Relaxed structures: Pnma Co2Si(101) on F-43m BAs(110)

3 cells of Co2Si(101) on 6 of BAs(110), with [1-1-1] along [001]; the film is strained by +4.1% and +0.1% in the plane and −1.6% along its normal. The learned potential PET-MAD placed the film on the substrate, for up to three pairs of terminations. DFT then relaxed up to 6 Å on each side of the interface, with the rest of the substrate held and the rest of the film rigid, and the same atoms of each slab alone.

The strained slab of Pnma Co2Si(101) alone (72 Co and 36 Si atoms), relaxed in r2SCAN+rVV10:
108
Lattice="0 9.5609 0 -10.1409 -4.7805 0 0 0 24" pbc="T T F"
Co -3.045 0 6.878
Co -6.426 1.595 6.878
Co -9.806 3.188 6.878
Si -6.317 -2.852 7.008
Si -9.697 -1.259 7.008
Si -2.936 5.116 7.008
Co -8.542 -3.255 7.202
Co -0.802 0.437 7.217
Co -4.182 2.031 7.217
Co -1.781 3.12 7.201
Co -7.563 3.625 7.217
Co -5.161 4.713 7.201
Co -7.477 -0.871 7.413
Co -0.716 5.503 7.413
Co -4.097 7.097 7.413
Si -5.205 -0.275 7.48
Si -8.585 1.318 7.48
Si -1.825 7.689 7.477
Si -5.827 2.965 8.55
Si -2.447 1.371 8.55
Si -9.207 4.558 8.551
Co -0.149 2.127 8.836
Co -3.529 3.72 8.836
Co -6.91 5.313 8.836
Co -3.416 -0.842 9.098
Co -6.796 0.751 9.098
Co -0.036 7.125 9.098
Co -5.81 -1.748 9.16
Co -9.19 -0.155 9.16
Co -2.429 6.219 9.16
Si -8.047 -2.195 9.287
Si -1.287 4.179 9.287
Si -4.667 5.772 9.287
Co -1.048 -0.078 9.667
Co -4.428 1.515 9.667
Co -7.808 3.108 9.667
Co -8.821 -4.007 10.519
Co -2.06 2.367 10.518
Co -5.441 3.96 10.518
Si -5.208 -0.301 10.816
Si -8.588 1.292 10.817
Si -1.827 7.666 10.817
Co -9.832 -1.668 11.003
Co -7.447 -0.738 10.985
Co -3.072 4.705 11.003
Co -0.686 5.636 10.985
Co -6.452 6.299 11.003
Co -4.066 7.23 10.985
Co -2.987 0.102 11.306
Co -6.367 1.695 11.306
Co -9.748 3.288 11.306
Si -0.637 0.959 11.636
Si -4.018 2.552 11.635
Si -7.398 4.146 11.635
Si -8.151 -2.489 12.362
Si -1.391 3.885 12.362
Si -4.771 5.479 12.362
Co -5.796 -1.613 12.705
Co -9.176 -0.019 12.705
Co -2.415 6.354 12.705
Co -4.722 0.819 13.032
Co -2.325 1.756 12.982
Co -8.102 2.412 13.032
Co -5.705 3.35 12.982
Co -9.085 4.943 12.982
Co -1.341 8.786 13.032
Si -3.578 -1.204 13.175
Si -6.958 0.39 13.175
Si -0.198 6.764 13.175
Co -10.093 -2.268 13.481
Co -3.333 4.106 13.481
Co -6.713 5.699 13.481
Co -7.743 -1.427 14.339
Co -0.982 4.947 14.339
Co -4.362 6.541 14.339
Si -0.724 0.693 14.706
Si -4.105 2.286 14.706
Si -7.485 3.88 14.706
Co -5.376 -0.678 14.903
Co -2.964 0.249 14.851
Co -8.756 0.915 14.903
Co -6.344 1.842 14.851
Co -9.725 3.436 14.851
Co -1.996 7.289 14.903
Co -8.626 -3.646 15.139
Co -1.865 2.728 15.139
Co -5.246 4.321 15.139
Si -6.343 -2.87 15.46
Si -9.723 -1.277 15.46
Si -2.963 5.097 15.46
Si -3.597 -1.269 16.46
Si -6.977 0.325 16.46
Si -0.217 6.699 16.46
Co -4.69 0.946 16.601
Co -8.07 2.539 16.601
Co -1.31 8.913 16.601
Co -7.993 -1.952 16.773
Co -0.233 1.751 16.807
Co -3.613 3.345 16.807
Co -1.233 4.422 16.773
Co -6.993 4.938 16.807
Co -4.613 6.016 16.773
Si -2.455 1.368 16.928
Si -5.836 2.962 16.928
Si -9.216 4.555 16.928
Co -5.732 -1.478 17.127
Co -9.112 0.116 17.127
Co -2.352 6.489 17.127

The interface (84 As, 84 B, 72 Co and 36 Si atoms), relaxed in r2SCAN+rVV10:
276
Lattice="0 9.5609 0 -10.1409 -4.7805 0 0 0 48" pbc="T T F"
As -6.764 1.116 6.906
As -3.384 1.116 6.906
As -0.003 1.116 6.906
As -6.764 5.897 6.906
As -3.384 5.897 6.906
As -0.003 5.897 6.906
B -8.454 -2.662 7.433
B -8.454 2.119 7.433
B -5.073 2.119 7.433
B -1.693 2.119 7.433
B -5.073 6.899 7.433
B -1.693 6.899 7.433
As -8.451 -1.169 8.747
As -5.071 -1.169 8.747
B -6.762 -0.005 8.732
B -3.381 -0.005 8.732
As -8.451 3.611 8.747
As -5.071 3.611 8.747
As -1.69 3.611 8.747
B -6.762 4.776 8.732
B -3.381 4.776 8.732
B -0.001 4.776 8.732
As -1.69 8.392 8.747
B -0.001 9.556 8.732
As -10.138 -3.592 10.433
As -10.138 1.188 10.433
As -6.758 1.188 10.433
As -3.378 1.188 10.433
As -6.758 5.969 10.433
As -3.378 5.969 10.433
B -8.448 -2.397 10.45
B -8.448 2.383 10.45
B -5.068 2.383 10.45
B -1.688 2.383 10.45
B -5.068 7.164 10.45
B -1.688 7.164 10.45
As -8.451 -1.195 12.126
As -5.07 -1.195 12.126
B -6.761 0 12.126
B -3.38 0 12.126
B 0 0 12.126
As -8.451 3.585 12.126
As -5.07 3.585 12.126
As -1.69 3.585 12.126
B -6.761 4.781 12.126
B -3.38 4.78 12.126
B 0 4.78 12.126
As -1.69 8.366 12.126
B -8.451 -2.39 13.816
B -5.07 -2.39 13.816
As -6.761 1.195 13.816
As -3.38 1.195 13.816
As 0 1.195 13.816
B -8.451 2.39 13.816
B -5.07 2.39 13.816
B -1.69 2.39 13.816
As -6.761 5.976 13.816
As -3.38 5.976 13.816
As 0 5.976 13.816
B -1.69 7.171 13.816
As -8.451 -1.195 15.506
As -5.07 -1.195 15.506
B -6.761 0 15.506
B -3.38 0 15.506
B 0 0 15.506
As -8.451 3.585 15.506
As -5.07 3.585 15.506
As -1.69 3.585 15.506
B -6.761 4.781 15.506
B -3.38 4.78 15.506
B 0 4.78 15.506
As -1.69 8.366 15.506
B -8.451 -2.39 17.196
B -5.07 -2.39 17.196
As -6.761 1.195 17.196
As -3.38 1.195 17.196
As 0 1.195 17.196
B -8.451 2.39 17.196
B -5.07 2.39 17.196
B -1.69 2.39 17.196
As -6.761 5.976 17.196
As -3.38 5.976 17.196
As 0 5.976 17.196
B -1.69 7.171 17.196
As -8.451 -1.195 18.886
As -5.07 -1.195 18.886
B -6.761 0 18.886
B -3.38 0 18.886
B 0 0 18.886
As -8.451 3.585 18.886
As -5.07 3.585 18.886
As -1.69 3.585 18.886
B -6.761 4.781 18.886
B -3.38 4.78 18.886
B 0 4.78 18.886
As -1.69 8.366 18.886
B -8.451 -2.39 20.576
B -5.07 -2.39 20.576
As -6.761 1.195 20.576
As -3.38 1.195 20.576
As 0 1.195 20.576
B -8.451 2.39 20.576
B -5.07 2.39 20.576
B -1.69 2.39 20.576
As -6.761 5.976 20.576
As -3.38 5.976 20.576
As 0 5.976 20.576
B -1.69 7.171 20.576
As -8.451 -1.195 22.267
As -5.07 -1.195 22.267
B -6.761 0 22.267
B -3.38 0 22.267
B 0 0 22.267
As -8.451 3.585 22.267
As -5.07 3.585 22.267
As -1.69 3.585 22.267
B -6.761 4.781 22.267
B -3.38 4.78 22.267
B 0 4.78 22.267
As -1.69 8.366 22.267
B -8.451 -2.39 23.957
B -5.07 -2.39 23.957
As -6.761 1.195 23.957
As -3.38 1.195 23.957
As 0 1.195 23.957
B -8.451 2.39 23.957
B -5.07 2.39 23.957
B -1.69 2.39 23.957
As -6.761 5.976 23.957
As -3.38 5.976 23.957
As 0 5.976 23.957
B -1.69 7.171 23.957
As -8.436 -1.194 25.603
As -5.084 -1.194 25.648
B -10.137 0.004 25.638
As -5.075 3.583 25.621
As -1.694 3.608 25.641
B -6.758 4.762 25.63
B -3.378 4.787 25.638
B -0.011 9.548 25.637
B -6.765 -0.008 25.657
B -3.376 -0.013 25.67
As -8.44 3.575 25.653
As -1.697 8.371 25.66
B -8.442 -2.445 27.207
B -5.079 2.334 27.23
As -0.018 1.231 27.284
B -8.426 2.367 27.342
B -1.693 2.428 27.325
As -3.383 6.008 27.316
As -0.001 6.031 27.299
B -5.083 7.128 27.285
As -6.752 1.124 27.41
As -3.384 1.215 27.363
As -6.766 5.9 27.352
B -1.686 7.206 27.367
As -8.652 -1.282 28.835
As -5.048 3.391 28.943
B -10.068 -4.619 28.994
B -10.11 0.15 28.972
As -8.54 3.576 29.011
As -1.732 3.708 29.041
B -6.715 4.589 29.025
B -3.553 4.887 28.962
As -5.028 -1.453 29.103
As -1.411 8.331 29.19
B -6.465 0.111 29.297
B -3.656 0.683 29.356
Si -9.768 -2.514 30.474
Co -7.212 -1.412 30.589
Si -6.427 5.872 30.565
Co -3.145 -0.631 30.663
Co -4.178 1.935 30.717
Co -4.138 6.396 30.672
Si -3.414 4.103 30.837
Co -0.715 5.083 30.762
Co -0.573 0.37 30.941
Co -9.894 2.703 30.853
Co -6.502 1.029 31.02
Co -7.375 3.816 31.033
Si -8.698 0.701 31.228
Co -1.64 2.817 31.275
Si -1.936 6.989 31.291
Si -5.26 -0.847 31.564
Co -8.348 -3.498 31.783
Co -5.146 4.604 32.031
Co -9.423 -1.162 32.33
Si -2.482 0.959 32.365
Co -6.104 -2.666 32.528
Co -2.72 5.307 32.52
Si -5.882 2.596 32.626
Si -9.27 4.152 32.551
Co -8.096 2.2 32.84
Co -1.348 8.563 32.841
Co -7.115 -0.293 32.912
Co -4.66 0.706 32.939
Co -0.324 6.021 32.904
Co -3.684 7.691 32.876
Co -3.538 2.976 33.102
Co -0.337 1.462 33.158
Co -7.113 4.602 33.324
Si -1.267 3.8 33.399
Si -8.037 -2.379 33.654
Si -4.567 5.716 33.769
Si -5.394 -1.079 34.262
Si -8.791 0.5 34.269
Si -2.006 6.864 34.279
Co -3.02 -0.22 34.561
Co -6.437 1.355 34.593
Co -9.807 2.955 34.559
Co -5.314 3.776 34.823
Co -9.757 -1.621 34.889
Co -1.959 2.207 34.929
Co -2.897 4.677 34.909
Co -8.772 5.401 34.922
Co -6.367 6.323 34.956
Si -0.832 0.175 35.083
Si -4.189 1.771 35.084
Si -7.591 3.338 35.134
Co -7.355 -0.875 35.418
Co -0.581 5.498 35.428
Co -3.959 7.131 35.436
Co -4.992 -0.082 36.266
Co -8.373 1.512 36.266
Co -1.612 7.886 36.266
Si -8.124 -2.713 36.602
Si -1.363 3.661 36.602
Si -4.743 5.255 36.602
Co -2.611 0.698 36.785
Co -0.216 1.64 36.772
Co -5.991 2.292 36.785
Co -3.597 3.234 36.772
Co -9.371 3.885 36.785
Co -6.977 4.827 36.772
Co -5.908 -2.304 37.093
Co -9.289 -0.711 37.093
Co -2.528 5.663 37.093
Si -3.543 -1.422 37.404
Si -6.924 0.172 37.404
Si -0.163 6.546 37.404
Si -0.922 -0.112 38.104
Si -4.302 1.481 38.104
Si -7.683 3.075 38.104
Co -8.707 -4.011 38.485
Co -1.946 2.363 38.485
Co -5.326 3.956 38.485
Co -7.63 -1.549 38.791
Co -5.242 -0.656 38.768
Co -8.623 0.937 38.768
Co -0.869 4.825 38.791
Co -4.25 6.418 38.791
Co -1.862 7.311 38.768
Si -9.863 -2.006 39.007
Si -3.103 4.368 39.007
Si -6.483 5.962 39.007
Co -2.878 0.073 39.242
Co -6.259 1.667 39.242
Co -9.639 3.26 39.242
Co -0.53 0.916 40.084
Co -3.91 2.509 40.084
Co -7.29 4.103 40.084
Si -3.659 -1.719 40.539
Si -7.039 -0.125 40.539
Si -0.279 6.249 40.539
Co -8.261 -3.085 40.571
Co -5.881 -2.095 40.575
Co -9.261 -0.502 40.575
Co -1.5 3.289 40.571
Co -4.881 4.883 40.571
Co -2.501 5.872 40.575
Co -4.768 0.372 40.856
Co -8.149 1.966 40.856
Co -1.388 8.34 40.856
Si -2.451 1.214 41.133
Si -5.832 2.808 41.133
Si -9.212 4.401 41.133

The strained slab of Pnma Co2Si(101) alone (72 Co and 36 Si atoms), relaxed in r2SCAN+rVV10:
108
Lattice="0 9.5609 0 -10.1409 -4.7805 0 0 0 24" pbc="T T F"
Si -9.88 -2.146 6.705
Si -3.119 4.227 6.706
Si -6.5 5.822 6.706
Co -7.55 -1.296 6.981
Co -0.789 5.078 6.981
Co -4.17 6.672 6.981
Si -5.269 -0.786 7.247
Si -8.65 0.807 7.248
Si -1.889 7.181 7.248
Co -3.039 -0.414 7.275
Co -0.692 0.539 7.26
Co -6.42 1.179 7.275
Co -4.072 2.132 7.26
Co -9.8 2.773 7.274
Co -7.452 3.727 7.26
Co -8.415 -3.435 7.748
Co -1.654 2.939 7.749
Co -5.035 4.532 7.748
Co -6.054 -2.591 8.608
Co -9.434 -0.997 8.608
Co -2.673 5.377 8.608
Si -2.457 1.08 8.827
Si -5.837 2.674 8.826
Si -9.217 4.267 8.827
Co -7.083 -0.278 9.069
Co -4.686 0.626 9.065
Co -8.066 2.219 9.064
Co -0.322 6.096 9.069
Co -3.702 7.69 9.069
Co -1.306 8.593 9.064
Co -0.226 1.498 9.358
Co -3.606 3.092 9.357
Co -6.986 4.685 9.357
Si -8.018 -2.424 9.723
Si -1.257 3.95 9.723
Si -4.637 5.543 9.722
Si -5.401 -1.097 10.427
Si -8.781 0.497 10.427
Si -2.021 6.871 10.427
Co -3.036 -0.244 10.743
Co -6.417 1.349 10.742
Co -9.797 2.943 10.742
Co -9.712 -1.637 11.061
Co -1.957 2.199 11.069
Co -5.338 3.793 11.069
Co -2.952 4.737 11.061
Co -8.718 5.386 11.069
Co -6.332 6.33 11.061
Si -0.813 0.174 11.242
Si -4.193 1.768 11.241
Si -7.574 3.361 11.241
Co -7.347 -0.88 11.581
Co -0.586 5.494 11.581
Co -3.967 7.088 11.581
Co -4.986 -0.08 12.421
Co -8.366 1.514 12.421
Co -1.606 7.888 12.421
Si -8.117 -2.711 12.756
Si -1.357 3.663 12.756
Si -4.737 5.257 12.756
Co -2.605 0.7 12.939
Co -0.21 1.642 12.926
Co -5.985 2.294 12.939
Co -3.59 3.236 12.926
Co -9.365 3.887 12.939
Co -6.971 4.829 12.926
Co -5.902 -2.302 13.247
Co -9.282 -0.709 13.247
Co -2.522 5.665 13.247
Si -3.537 -1.42 13.558
Si -6.918 0.174 13.558
Si -0.157 6.548 13.558
Si -0.916 -0.11 14.258
Si -4.296 1.483 14.258
Si -7.676 3.077 14.258
Co -8.7 -4.01 14.639
Co -1.94 2.364 14.639
Co -5.32 3.958 14.639
Co -7.624 -1.547 14.945
Co -5.236 -0.655 14.922
Co -8.616 0.939 14.922
Co -0.863 4.827 14.945
Co -4.243 6.42 14.945
Co -1.856 7.313 14.922
Si -9.857 -2.004 15.161
Si -3.096 4.37 15.161
Si -6.477 5.963 15.161
Co -2.872 0.075 15.396
Co -6.252 1.668 15.396
Co -9.633 3.262 15.396
Co -0.524 0.918 16.238
Co -3.904 2.511 16.238
Co -7.284 4.104 16.238
Co -8.255 -3.083 16.725
Co -5.875 -2.093 16.729
Si -3.653 -1.717 16.693
Co -9.255 -0.5 16.729
Si -7.033 -0.124 16.693
Co -1.494 3.291 16.725
Co -4.874 4.884 16.725
Co -2.494 5.874 16.729
Si -0.273 6.25 16.693
Co -4.762 0.374 17.011
Co -8.142 1.967 17.011
Co -1.382 8.341 17.011
Si -2.445 1.216 17.287
Si -5.825 2.81 17.287
Si -9.206 4.403 17.287

The interface (84 As, 84 B, 72 Co and 36 Si atoms), relaxed in r2SCAN+rVV10:
276
Lattice="0 9.5609 0 -10.1409 -4.7805 0 0 0 48" pbc="T T F"
As -6.764 1.116 6.673
As -3.384 1.116 6.673
As -0.003 1.116 6.673
As -6.764 5.897 6.673
As -3.384 5.897 6.673
As -0.003 5.897 6.673
B -8.454 -2.662 7.2
B -8.454 2.119 7.2
B -5.073 2.119 7.2
B -1.693 2.119 7.2
B -5.073 6.899 7.2
B -1.693 6.899 7.2
As -8.451 -1.169 8.515
As -5.071 -1.169 8.515
B -6.762 -0.005 8.499
B -3.381 -0.005 8.499
As -8.451 3.611 8.515
As -5.071 3.611 8.515
As -1.69 3.611 8.515
B -6.762 4.776 8.499
B -3.381 4.776 8.499
B -0.001 4.776 8.499
As -1.69 8.392 8.515
B -0.001 9.556 8.499
As -10.138 -3.592 10.201
B -8.448 -2.397 10.218
As -10.138 1.188 10.201
As -6.758 1.188 10.201
As -3.378 1.188 10.201
B -8.448 2.383 10.218
B -5.068 2.383 10.218
B -1.688 2.383 10.218
As -6.758 5.969 10.201
As -3.378 5.969 10.201
B -5.068 7.164 10.218
B -1.688 7.164 10.218
As -8.451 -1.195 11.893
As -5.07 -1.195 11.893
B -6.761 0 11.893
B -3.38 0 11.893
B 0 0 11.893
As -8.451 3.585 11.893
As -5.07 3.585 11.893
As -1.69 3.585 11.893
B -6.761 4.781 11.893
B -3.38 4.78 11.893
B 0 4.78 11.893
As -1.69 8.366 11.893
B -8.451 -2.39 13.583
B -5.07 -2.39 13.583
As -6.761 1.195 13.583
As -3.38 1.195 13.583
As 0 1.195 13.583
B -8.451 2.39 13.583
B -5.07 2.39 13.583
B -1.69 2.39 13.583
As -6.761 5.976 13.583
As -3.38 5.976 13.583
As 0 5.976 13.583
B -1.69 7.171 13.583
As -8.451 -1.195 15.273
As -5.07 -1.195 15.273
B -6.761 0 15.273
B -3.38 0 15.273
B 0 0 15.273
As -8.451 3.585 15.273
As -5.07 3.585 15.273
As -1.69 3.585 15.273
B -6.761 4.781 15.273
B -3.38 4.78 15.273
B 0 4.78 15.273
As -1.69 8.366 15.273
B -8.451 -2.39 16.963
B -5.07 -2.39 16.963
As -6.761 1.195 16.963
As -3.38 1.195 16.963
As 0 1.195 16.963
B -8.451 2.39 16.963
B -5.07 2.39 16.963
B -1.69 2.39 16.963
As -6.761 5.976 16.963
As -3.38 5.976 16.963
As 0 5.976 16.963
B -1.69 7.171 16.963
As -8.451 -1.195 18.654
As -5.07 -1.195 18.654
B -6.761 0 18.654
B -3.38 0 18.654
B 0 0 18.654
As -8.451 3.585 18.654
As -5.07 3.585 18.654
As -1.69 3.585 18.654
B -6.761 4.781 18.654
B -3.38 4.78 18.654
B 0 4.78 18.654
As -1.69 8.366 18.654
B -8.451 -2.39 20.344
B -5.07 -2.39 20.344
As -6.761 1.195 20.344
As -3.38 1.195 20.344
As 0 1.195 20.344
B -8.451 2.39 20.344
B -5.07 2.39 20.344
B -1.69 2.39 20.344
As -6.761 5.976 20.344
As -3.38 5.976 20.344
As 0 5.976 20.344
B -1.69 7.171 20.344
As -8.451 -1.195 22.034
As -5.07 -1.195 22.034
B -6.761 0 22.034
B -3.38 0 22.034
B 0 0 22.034
As -8.451 3.585 22.034
As -5.07 3.585 22.034
As -1.69 3.585 22.034
B -6.761 4.781 22.034
B -3.38 4.78 22.034
B 0 4.78 22.034
As -1.69 8.366 22.034
B -8.451 -2.39 23.724
B -5.07 -2.39 23.724
As -6.761 1.195 23.724
As -3.38 1.195 23.724
As 0 1.195 23.724
B -8.451 2.39 23.724
B -5.07 2.39 23.724
B -1.69 2.39 23.724
As -6.761 5.976 23.724
As -3.38 5.976 23.724
As 0 5.976 23.724
B -1.69 7.171 23.724
As -8.469 -1.221 25.422
As -5.072 -1.184 25.402
B -10.132 0.015 25.423
B -6.769 -0.023 25.414
B -3.386 0 25.399
As -8.439 3.604 25.404
As -5.067 3.592 25.401
As -1.668 3.587 25.381
B -6.746 4.79 25.412
B -3.379 4.769 25.419
As -1.693 8.38 25.393
B -0.002 9.55 25.437
B -1.679 2.336 27.01
B -5.071 2.373 27.045
B -1.709 7.19 27.036
B -8.463 -2.488 27.081
B -5.07 -2.353 27.101
As -6.765 1.189 27.09
As -3.354 1.204 27.081
As -10.137 1.264 27.103
B -8.43 2.401 27.052
As -6.724 5.996 27.111
As -3.397 6.015 27.084
As -0.014 1.076 27.229
As -1.686 3.706 28.485
As -8.522 -1.248 28.698
As -5.032 -1.062 28.72
B -10.1 0.037 28.738
B -6.787 0.049 28.823
B -3.32 0.119 28.819
As -8.166 3.438 28.808
B -6.749 4.896 28.803
As -5.163 3.362 28.874
B -3.006 5.238 28.921
As -1.841 8.163 28.856
B -0.248 -0.092 29.082
Co -6.643 2.105 30.312
Co -3.336 3.791 30.259
Si -4.454 1.548 30.537
Co -2.4 6.365 30.455
Co -2.335 1.014 30.605
Co -9.434 3.5 30.637
Co -5.862 4.763 30.569
Si -7.847 0.174 30.685
Co -10.087 0.5 30.722
Si -1.047 3.183 30.656
Co -5.668 -0.483 30.812
Si -10.047 -3.922 30.865
Co -8.953 -1.877 30.89
Si -6.731 -2.766 31.079
Si -3.274 -1.229 31.274
Si -7.457 3.802 31.836
Si -4.043 5.402 31.854
Si -0.693 7.068 31.907
Co -8.411 1.623 32.226
Co -5.029 3.045 32.172
Co -1.817 4.575 32.213
Co -1.492 -0.367 32.447
Co -8.393 -3.626 32.502
Co -5.01 -2.035 32.515
Co -3.987 0.536 32.538
Co -7.335 -1.044 32.612
Co -0.656 2.118 32.578
Si -6.223 1.018 32.692
Si -2.87 2.553 32.679
Si -9.605 -0.613 32.765
Co -6.023 5.239 33.017
Co -2.627 6.829 33.026
Co -9.358 3.673 33.139
Co -0.256 6.008 33.837
Co -7.003 2.84 33.887
Co -3.641 4.401 33.896
Si -6.766 -2.52 34.241
Si -3.379 -0.915 34.213
Si -0.016 0.689 34.255
Co -9.005 -2.069 34.392
Co -5.616 -0.455 34.381
Co -8.026 0.488 34.386
Co -2.254 1.118 34.373
Co -4.646 2.065 34.394
Co -1.262 3.679 34.411
Co -7.922 5.055 34.705
Co -4.547 6.638 34.698
Co -1.172 8.237 34.694
Si -8.946 2.573 35.05
Si -5.58 4.205 35.027
Si -2.192 5.79 35.029
Si -9.716 -0.318 35.753
Si -6.336 1.275 35.753
Si -2.956 2.869 35.753
Co -7.361 -1.166 36.087
Co -3.981 0.427 36.087
Co -0.6 2.021 36.087
Co -7.264 3.393 36.384
Co -9.661 4.341 36.403
Co -3.884 4.987 36.384
Co -6.281 5.935 36.403
Co -0.503 6.58 36.384
Co -2.901 7.528 36.403
Si -8.521 -3.178 36.55
Si -5.14 -1.585 36.55
Si -1.76 0.009 36.55
Co -8.271 1.035 36.925
Co -4.891 2.629 36.925
Co -1.51 4.222 36.925
Co -9.307 -1.335 37.743
Co -5.927 0.258 37.743
Co -2.547 1.851 37.743
Si -9.052 2.889 38.103
Si -5.671 4.482 38.103
Si -2.291 6.076 38.103
Co -6.925 -2.135 38.233
Co -3.545 -0.541 38.233
Co -0.165 1.052 38.233
Co -7.911 4.912 38.233
Co -4.53 6.505 38.233
Co -1.15 8.099 38.233
Co -6.821 2.468 38.58
Co -3.441 4.062 38.58
Co -0.06 5.655 38.58
Si -7.867 0.018 38.956
Si -4.487 1.611 38.956
Si -1.106 3.205 38.956
Si -8.66 -2.83 39.504
Si -5.28 -1.237 39.504
Si -1.899 0.357 39.504
Co -9.665 4.247 39.992
Co -6.285 5.841 39.992
Co -2.904 7.434 39.992
Co -9.561 -0.782 40.241
Co -6.18 0.812 40.241
Co -8.579 1.829 40.193
Co -2.8 2.405 40.241
Co -5.198 3.422 40.193
Co -1.818 5.016 40.193
Si -7.436 3.835 40.387
Si -4.056 5.428 40.387
Si -0.676 7.022 40.387
Co -7.201 -1.53 40.64
Co -3.821 0.063 40.64
Co -0.44 1.657 40.64
Co -8.264 -3.845 41.361
Co -4.884 -2.252 41.361
Co -1.504 -0.659 41.361

The strained slab of Pnma Co2Si(101) alone (72 Co and 36 Si atoms), relaxed in r2SCAN+rVV10:
108
Lattice="0 9.5609 0 -10.1409 -4.7805 0 0 0 24" pbc="T T F"
Si -7.858 0.077 6.52
Si -4.476 1.671 6.519
Si -1.098 3.263 6.518
Co -10.093 0.454 6.68
Co -6.707 2.047 6.678
Co -9.122 3.051 6.668
Co -3.328 3.644 6.679
Co -5.746 4.645 6.671
Co -2.354 6.22 6.67
Co -8.98 -1.945 6.894
Co -5.597 -0.355 6.893
Co -2.218 1.24 6.892
Si -10.024 -4.406 7.198
Si -6.642 -2.809 7.196
Si -3.259 -1.229 7.2
Si -7.427 3.84 7.929
Si -4.049 5.437 7.929
Si -0.664 7.034 7.929
Co -8.459 1.422 8.322
Co -5.078 3.014 8.323
Co -1.698 4.607 8.324
Co -8.349 -3.59 8.568
Co -4.97 -1.996 8.571
Co -7.334 -1.069 8.61
Co -1.59 -0.402 8.57
Co -3.954 0.522 8.609
Co -0.574 2.117 8.611
Si -9.591 -0.615 8.734
Si -6.211 0.978 8.733
Si -2.831 2.57 8.733
Co -9.374 3.656 9.106
Co -5.995 5.247 9.106
Co -2.613 6.841 9.102
Co -6.999 2.809 9.943
Co -3.619 4.402 9.943
Co -0.239 5.997 9.943
Si -10.137 -4.098 10.291
Si -6.757 -2.505 10.291
Si -3.377 -0.912 10.291
Co -8.995 -2.058 10.437
Co -5.615 -0.463 10.438
Co -2.235 1.13 10.438
Co -8.008 0.463 10.465
Co -4.627 2.056 10.465
Co -1.247 3.65 10.466
Co -7.914 5.045 10.767
Co -4.533 6.638 10.767
Co -1.154 8.231 10.767
Si -8.944 2.595 11.089
Si -5.563 4.188 11.09
Si -2.183 5.783 11.089
Si -9.703 -0.327 11.817
Si -6.323 1.267 11.817
Si -2.942 2.86 11.817
Co -7.348 -1.174 12.152
Co -3.967 0.419 12.152
Co -0.587 2.013 12.152
Co -7.251 3.385 12.448
Co -3.871 4.979 12.448
Co -0.49 6.572 12.448
Co -9.648 4.333 12.468
Co -6.268 5.927 12.468
Co -2.887 7.52 12.468
Si -8.507 -3.186 12.615
Si -5.127 -1.593 12.615
Si -1.747 0.001 12.615
Co -8.258 1.027 12.99
Co -4.878 2.62 12.99
Co -1.497 4.214 12.99
Co -9.294 -1.344 13.808
Co -5.914 0.25 13.808
Co -2.534 1.843 13.808
Si -9.039 2.881 14.168
Si -5.658 4.474 14.168
Si -2.278 6.068 14.168
Co -6.912 -2.143 14.297
Co -3.532 -0.55 14.297
Co -0.152 1.044 14.297
Co -7.898 4.904 14.297
Co -4.517 6.497 14.297
Co -1.137 8.091 14.297
Co -6.808 2.46 14.644
Co -3.428 4.054 14.644
Co -0.047 5.647 14.644
Si -7.854 0.01 15.021
Si -4.473 1.603 15.021
Si -1.093 3.197 15.021
Si -8.647 -2.838 15.569
Si -5.267 -1.245 15.569
Si -1.886 0.348 15.569
Co -9.652 4.239 16.057
Co -6.271 5.833 16.057
Co -2.891 7.426 16.057
Co -9.548 -0.79 16.305
Co -6.167 0.804 16.305
Co -8.566 1.821 16.258
Co -2.787 2.397 16.305
Co -5.185 3.414 16.258
Co -1.805 5.008 16.258
Si -7.423 3.827 16.452
Si -4.043 5.42 16.452
Si -0.663 7.014 16.452
Co -7.188 -1.538 16.704
Co -3.807 0.055 16.704
Co -0.427 1.649 16.704
Co -8.251 -3.854 17.426
Co -4.871 -2.26 17.426
Co -1.491 -0.667 17.426
